Relaxed structures: P3121 GeO2(10-10) on Pnna BiNbO4(010)

1 cell of GeO2(10-10) on 1 of BiNbO4(010), with [1-210] along [001]; the film is strained by +1.1% and +0.5% in the plane and −0.2% along its normal. The learned potential PET-MAD placed the film on the substrate, for up to three pairs of terminations. DFT then relaxed up to 6 Å on each side of the interface, with the rest of the substrate held and the rest of the film rigid, and the same atoms of each slab alone.

The interface (8 Bi, 15 Ge, 8 Nb and 62 O atoms), relaxed in r2SCAN+rVV10:
93
Lattice="4.9798 0 0 0 5.6805 0 0 0 57.6" pbc="T T F"
Bi 3.579 4.158 7.141
O 4.368 2.336 7.716
O 0.292 5.044 7.86
O 2.464 0.698 8.919
O 2.586 3.715 8.936
Nb 3.707 1.892 9.485
Nb 1.115 4.854 9.6
O 0.068 3.488 10.24
O 4.965 0.695 10.268
O 2.889 2.359 11.255
O 2.036 5.189 11.356
Bi 1.369 1.42 12.45
Bi 3.611 4.26 12.45
O 2.907 0.469 13.604
O 2.073 3.31 13.604
O 0.025 2.041 14.698
O 4.955 4.881 14.698
Nb 3.735 0.859 15.368
Nb 1.245 3.699 15.368
O 2.465 2.041 16.038
O 2.515 4.881 16.038
O 4.563 0.469 17.132
O 0.417 3.31 17.132
Bi 1.121 1.42 18.286
Bi 3.859 4.26 18.286
O 4.563 2.371 19.44
O 0.417 5.211 19.44
O 2.465 0.799 20.534
O 2.515 3.639 20.534
Nb 3.735 1.981 21.204
Nb 1.245 4.821 21.204
O 0.025 0.799 21.874
O 4.955 3.639 21.874
O 2.907 2.371 22.968
O 2.073 5.211 22.968
Bi 1.369 1.42 24.122
Bi 3.611 4.26 24.122
O 2.944 0.496 25.198
O 2.051 3.37 25.318
O 4.793 2.388 26.236
O 0.106 5.115 26.343
Nb 3.918 0.914 26.932
Nb 1.26 3.713 27.091
O 2.245 1.94 27.587
O 2.537 4.939 27.697
O 4.625 0.945 28.647
O 0.317 3.66 28.841
Bi 1.792 0.775 29.379
Ge 4.282 3.332 30.237
O 2.863 2.401 30.327
O 3.773 4.966 30.819
O 0.45 2.708 31.456
O 1.412 0.159 32.107
Ge 3.063 5.295 32.382
Ge 0.47 1.53 32.727
O 3.884 0.921 33.185
O 3.175 3.836 33.325
O 1.106 2.078 34.25
Ge 2.157 3.4 34.666
O 1.195 4.819 35.025
O 3.192 2.888 35.968
O 3.853 0.122 36.32
Ge 0.525 5.292 36.562
Ge 3.014 1.495 37.014
O 1.363 0.983 37.258
O 0.704 3.898 37.607
O 3.639 2.008 38.56
Ge 4.647 3.395 38.917
O 3.642 4.786 39.273
O 0.702 2.888 40.227
O 1.363 0.122 40.579
Ge 3.015 5.292 40.82
Ge 0.524 1.495 41.273
O 3.853 0.983 41.517
O 3.193 3.898 41.866
O 1.149 2.008 42.818
Ge 2.157 3.395 43.176
O 1.153 4.786 43.531
O 3.192 2.888 44.485
O 3.853 0.122 44.838
Ge 0.525 5.292 45.079
Ge 3.012 1.493 45.524
O 1.366 0.978 45.781
O 0.684 3.897 46.125
O 3.646 2.006 47.069
Ge 4.611 3.43 47.431
O 3.722 4.839 47.901
O 0.692 2.707 48.663
O 1.354 5.574 49.132
Ge 0.268 1.179 49.291
Ge 2.98 4.928 49.563
O 3.788 0.804 50.062
O 3.089 3.544 50.442

The strained slab of P3121 GeO2(10-10) alone (15 Ge and 30 O atoms), relaxed in r2SCAN+rVV10:
45
Lattice="4.9798 0 0 0 5.6805 0 0 0 33.6" pbc="T T F"
O 2.924 2.028 6.964
O 3.453 4.854 6.954
Ge 2.836 0.521 7.868
Ge 3.608 3.374 7.859
O 0.285 2.934 8.204
O 1.185 0.238 8.314
Ge 0.352 1.479 9.21
O 3.711 0.855 9.375
O 2.899 3.749 9.414
O 1.04 1.949 10.73
Ge 2.087 3.359 10.889
O 1.152 4.792 11.225
O 3.194 2.917 12.172
O 3.856 0.151 12.524
Ge 0.528 5.321 12.765
Ge 3.016 1.524 13.218
O 1.366 1.013 13.462
O 0.706 3.928 13.811
O 3.642 2.037 14.764
Ge 4.65 3.425 15.121
O 3.645 4.815 15.477
O 0.704 2.917 16.43
O 1.366 0.151 16.783
Ge 3.018 5.321 17.024
Ge 0.526 1.524 17.477
O 3.856 1.013 17.721
O 3.196 3.928 18.07
O 1.152 2.037 19.022
Ge 2.16 3.425 19.38
O 1.155 4.815 19.735
O 3.194 2.917 20.689
O 3.856 0.151 21.042
Ge 0.528 5.321 21.283
Ge 3.015 1.523 21.728
O 1.369 1.007 21.985
O 0.687 3.926 22.329
O 3.649 2.035 23.273
Ge 4.614 3.459 23.635
O 3.724 4.868 24.105
O 0.695 2.737 24.867
O 1.357 5.603 25.336
Ge 0.271 1.208 25.495
Ge 2.983 4.958 25.766
O 3.791 0.834 26.267
O 3.092 3.573 26.646

The interface (8 Bi, 15 Ge, 8 Nb and 62 O atoms), relaxed in r2SCAN+rVV10:
93
Lattice="4.9798 0 0 0 5.6805 0 0 0 57.6" pbc="T T F"
Bi 3.579 4.158 6.666
O 4.368 2.336 7.242
O 0.292 5.044 7.386
O 2.464 0.698 8.445
O 2.586 3.715 8.462
Nb 3.707 1.892 9.011
Nb 1.115 4.854 9.126
O 4.965 0.695 9.794
O 0.068 3.488 9.766
O 2.889 2.359 10.781
O 2.036 5.189 10.882
Bi 1.369 1.42 11.975
Bi 3.611 4.26 11.975
O 2.907 0.469 13.129
O 2.073 3.31 13.129
O 0.025 2.041 14.223
O 4.955 4.881 14.223
Nb 3.735 0.859 14.893
Nb 1.245 3.699 14.893
O 2.465 2.041 15.563
O 2.515 4.881 15.563
O 4.563 0.469 16.657
O 0.417 3.31 16.657
Bi 1.121 1.42 17.811
Bi 3.859 4.26 17.811
O 4.563 2.371 18.965
O 0.417 5.211 18.965
O 2.465 0.799 20.06
O 2.515 3.639 20.06
Nb 3.735 1.981 20.73
Nb 1.245 4.821 20.73
O 0.025 0.799 21.4
O 4.955 3.639 21.4
O 2.907 2.371 22.494
O 2.073 5.211 22.494
Bi 1.369 1.42 23.648
Bi 3.611 4.26 23.648
O 2.941 0.477 24.721
O 2.094 3.316 24.824
O 4.935 2.15 25.828
O 4.949 4.931 25.803
Nb 3.859 0.817 26.499
Nb 1.261 3.768 26.612
O 2.414 1.988 27.122
O 2.458 5.016 27.185
O 4.684 0.581 28.217
O 0.603 3.304 28.358
Bi 1.39 1.481 28.96
O 4.861 1.989 31.053
O 0.687 5.01 32.054
Ge 4.891 0.912 32.293
O 2.911 3.235 32.764
O 3.175 0.499 33.122
Ge 2.047 4.727 33.077
O 0.746 1.337 33.88
Ge 2.341 2.055 33.937
O 1.446 4.054 34.638
O 3.203 2.068 35.455
O 4.034 5.033 35.918
Ge 0.71 4.544 36.161
Ge 3.195 0.741 36.595
O 1.545 0.23 36.839
O 0.885 3.145 37.188
O 3.821 1.254 38.141
Ge 4.829 2.641 38.498
O 3.824 4.032 38.854
O 0.883 2.134 39.807
O 1.545 5.049 40.16
Ge 3.196 4.538 40.401
Ge 0.705 0.741 40.854
O 4.035 0.23 41.097
O 3.375 3.145 41.447
O 1.331 1.254 42.399
Ge 2.339 2.641 42.757
O 1.334 4.032 43.112
O 3.373 2.134 44.066
O 4.035 5.049 44.419
Ge 0.706 4.538 44.66
Ge 3.195 0.741 45.112
O 1.545 0.23 45.356
O 0.885 3.145 45.706
O 3.821 1.271 46.652
Ge 4.758 2.701 46.988
O 3.711 4.112 47.151
O 0.595 2.314 48.461
O 1.404 5.211 48.502
Ge 3.027 4.589 48.669
O 3.859 0.154 49.56
O 2.958 3.136 49.679
Ge 1.3 2.695 50.016
Ge 0.529 5.55 50.007
O 1.15 1.216 50.923
O 0.606 4.042 50.907

The strained slab of P3121 GeO2(10-10) alone (15 Ge and 30 O atoms), relaxed in r2SCAN+rVV10:
45
Lattice="4.9798 0 0 0 5.6805 0 0 0 33.6" pbc="T T F"
O 4.624 1.748 6.794
O 0.927 4.877 7.85
Ge 0.12 0.762 7.989
O 3.096 3.147 8.713
Ge 2.173 4.592 9.009
O 3.362 0.292 9.055
O 0.911 1.295 9.572
Ge 2.569 1.823 9.709
O 1.455 4.076 10.535
O 3.25 1.998 11.309
O 4.064 4.993 11.873
Ge 0.752 4.527 12.056
Ge 3.231 0.724 12.499
O 1.581 0.213 12.742
O 0.921 3.128 13.092
O 3.856 1.237 14.044
Ge 4.864 2.625 14.402
O 3.86 4.016 14.757
O 0.919 2.117 15.711
O 1.581 5.032 16.064
Ge 3.232 4.522 16.305
Ge 0.741 0.724 16.757
O 4.07 0.213 17.001
O 3.411 3.128 17.351
O 1.367 1.237 18.303
Ge 2.374 2.625 18.66
O 1.37 4.016 19.016
O 3.409 2.117 19.97
O 4.07 5.032 20.322
Ge 0.742 4.522 20.563
Ge 3.231 0.724 21.016
O 1.581 0.213 21.26
O 0.921 3.128 21.609
O 3.857 1.254 22.556
Ge 4.793 2.684 22.892
O 3.747 4.096 23.055
O 0.631 2.297 24.365
O 1.44 5.194 24.406
Ge 3.063 4.572 24.573
O 3.895 0.138 25.464
O 2.994 3.12 25.583
Ge 1.335 2.678 25.92
Ge 0.565 5.533 25.911
O 1.186 1.199 26.827
O 0.642 4.025 26.81
